Relaxed surfaces of InSbSn2 (Pmmn)

Miller indices refer to the conventional cell with roughly a = 4.6 Å, b = 9.2 Å, c = 6.5 Å. A slab's termination, or an adsorbate's site, needn't be the most stable one. Unless it was free, the lattice is the bulk crystal's, which may come from another functional.

A (011) slab (12 In, 12 Sb and 24 Sn atoms), relaxed in r2SCAN+rVV10:
48
Lattice="9.2186 0 0 0 11.3442 0 0 0 29.149" pbc="T T F"
Sn 0.765 3.904 7.007
Sn 3.813 3.915 6.96
In 0.213 6.545 7.95
In 4.386 6.545 7.935
Sn 2.31 11.166 7.937
Sb 6.91 7.94 8.576
Sb 2.302 8.359 8.701
Sn 6.917 10.769 9.033
Sb 4.576 3.274 9.686
Sb 0.052 3.271 9.75
Sn 0.232 0.415 9.854
Sn 4.388 0.419 9.855
In 6.903 4.166 11.048
In 2.338 4.145 11.175
Sn 2.3 7.006 11.244
Sn 6.931 6.995 11.298
Sn 0.021 8.097 12.54
Sn 4.602 8.068 12.516
In 0.028 10.92 12.578
In 4.606 10.887 12.576
Sn 6.866 3.377 13.773
Sb 6.919 0.53 13.904
Sb 2.325 0.571 13.947
Sn 2.372 3.414 13.885
Sn 9.196 4.17 15.165
Sb 4.62 7.022 15.161
Sb 9.216 7.015 15.174
Sn 4.655 4.184 15.371
In 2.307 7.998 16.524
In 6.919 8.001 16.534
Sn 2.285 10.823 16.572
Sn 6.955 10.825 16.554
Sn 4.623 0.52 17.795
Sn 0.007 0.645 17.801
In 9.198 3.51 17.88
In 4.633 3.326 18.082
Sn 2.598 7.118 19.242
Sn 6.633 7.118 19.251
Sb 2.265 4.271 19.361
Sb 6.962 4.271 19.423
Sn 0.008 7.948 19.934
Sb 0.013 10.727 20.39
Sb 4.625 10.837 20.466
In 2.282 1.04 21.151
In 6.968 1.037 21.162
Sn 4.614 7.973 21.174
Sn 1.56 3.622 22.105
Sn 7.709 3.605 22.149

A (010) slab (4 In, 4 Sb and 8 Sn atoms), relaxed in r2SCAN+rVV10 with the first 8 atoms held:
16
Lattice="4.6093 0 0 0 6.5542 0 0 0 30.6295" pbc="T T F"
Sb 2.305 0.933 11.8
In 0 5.829 11.8
Sn 0 4.097 14.029
Sn 2.305 2.457 14.2
In 2.305 0.725 16.429
Sb 0 5.621 16.429
Sn 2.305 2.457 18.658
Sn 0 4.097 18.83
Sb 0 5.36 6.911
In 2.305 0.245 7.718
Sn 2.305 2.501 9.417
Sn 0 4.161 9.511
Sb 2.305 0.982 21.082
In 0 5.865 21.082
Sn 0 3.7 22.845
Sn 2.305 2.208 23.71

A (101) slab (6 In, 6 Sb and 12 Sn atoms), relaxed in r2SCAN+rVV10:
24
Lattice="8.0127 0 0 0 9.2592 0 0 0 22.9315" pbc="T T F"
Sb 4.637 0 6.845
Sn 0.577 2.206 7.11
Sn 0.577 7.053 7.11
In 4.48 4.63 7.787
In 2.122 0 8.134
Sn 5.92 2.21 8.066
Sn 5.92 7.049 8.066
Sb 1.663 4.63 8.159
Sb 2.144 0 11.034
Sn 5.997 2.232 10.954
In 1.871 4.63 11.041
Sn 5.997 7.027 10.954
In 7.468 0 11.891
Sb 7.194 4.63 11.897
Sn 3.342 2.397 11.977
Sn 3.342 6.862 11.977
Sb 7.675 0 14.772
In 7.217 4.63 14.797
Sn 3.419 2.42 14.865
Sn 3.419 6.839 14.865
In 4.858 0 15.145
Sn 0.749 2.424 15.822
Sn 0.749 6.836 15.822
Sb 4.702 4.63 16.086

A (031) slab (8 In, 8 Sb and 16 Sn atoms), relaxed in r2SCAN+rVV10 with the first 10 atoms held:
32
Lattice="4.6093 0 0 0 21.7336 0 0 0 25.4805" pbc="T T F"
In 0 21.078 11.447
Sn 0 4.656 11.485
Sb 2.305 0.844 12.154
Sn 2.305 17.004 12.182
Sn 0 18.561 12.726
Sb 0 12.987 12.755
Sn 2.305 9.175 13.423
In 2.305 14.488 13.461
In 0 5.274 14.239
Sn 0 10.586 14.277
Sb 0 0.965 6.913
Sn 2.305 19.106 7.5
In 2.305 1.883 8.221
Sn 0 20.421 8.662
Sb 2.305 16.809 9.302
In 0 15.161 9.365
Sb 0 6.826 9.668
Sn 2.305 10.774 9.693
Sn 0 12.391 9.93
Sn 2.305 3.25 10.685
In 2.305 8.092 10.719
Sb 2.305 6.782 14.941
Sn 2.305 1.522 14.989
In 2.305 20.478 15.534
Sb 0 18.787 15.585
Sn 0 2.922 15.867
Sn 2.305 15.136 16.235
In 0 11.719 16.956
Sn 0 16.479 17.351
Sn 0 8.902 17.5
Sn 2.305 7.223 17.76
Sb 2.305 12.932 18.02

A (012) slab (16 In, 16 Sb and 32 Sn atoms), relaxed in r2SCAN+rVV10 with the first 20 atoms held:
64
Lattice="9.2186 0 0 0 19.6441 0 0 0 26.5197" pbc="T T F"
Sb 0 6.24 11.608
Sb 4.609 6.24 11.608
Sb 2.305 11.227 11.823
Sb 6.914 11.227 11.823
Sn 2.305 13.998 12.458
Sn 6.914 13.998 12.458
Sn 0 18.91 12.46
Sn 4.609 18.91 12.46
In 2.305 6.793 13.171
In 6.914 6.793 13.171
In 0 1.945 13.349
In 4.609 1.945 13.349
Sn 2.305 9.472 14.06
Sn 6.914 9.472 14.06
Sn 0 14.384 14.062
Sn 4.609 14.384 14.062
Sb 0 17.155 14.697
Sb 4.609 17.155 14.697
Sb 2.305 2.498 14.912
Sb 6.914 2.498 14.912
Sn 5.216 12.415 7.554
In 4.481 17.991 8.085
In 9.036 18.106 8.13
Sb 9.197 15.187 8.295
Sb 6.727 0.073 8.531
Sb 4.584 15.152 8.507
Sb 2.196 19.637 8.552
Sn 7.874 12.651 8.693
Sn 6.225 6.3 8.932
Sn 2.128 3.302 9.026
Sn 1.753 6.296 9.004
Sn 6.728 3.309 9.133
Sn 8.631 7.927 9.272
Sn 4.026 8.085 9.385
In 4.617 10.945 10.066
In 2.214 15.415 10.072
In 6.914 15.521 10.109
In 0.011 10.605 10.231
Sn 4.391 3.429 10.87
Sn 9.071 3.431 10.868
Sn 2.292 18.089 11.006
Sn 6.922 18.205 10.99
Sn 9.211 10.177 15.53
Sn 4.622 10.293 15.514
Sn 2.523 5.309 15.65
Sn 7.061 5.307 15.652
In 6.903 17.777 16.289
In 0 12.861 16.411
In 4.7 12.967 16.448
In 2.297 17.437 16.454
Sn 2.887 0.653 17.135
Sn 7.501 0.811 17.248
Sn 0.186 5.429 17.387
Sn 5.161 2.442 17.515
Sn 4.786 5.436 17.494
Sn 0.689 2.438 17.588
Sn 8.258 15.731 17.827
Sb 0.187 8.665 17.988
Sb 4.718 8.745 17.968
Sb 2.33 13.23 18.013
Sb 6.936 13.195 18.225
In 7.097 10.276 18.39
In 2.433 10.391 18.435
Sn 1.698 15.967 18.966
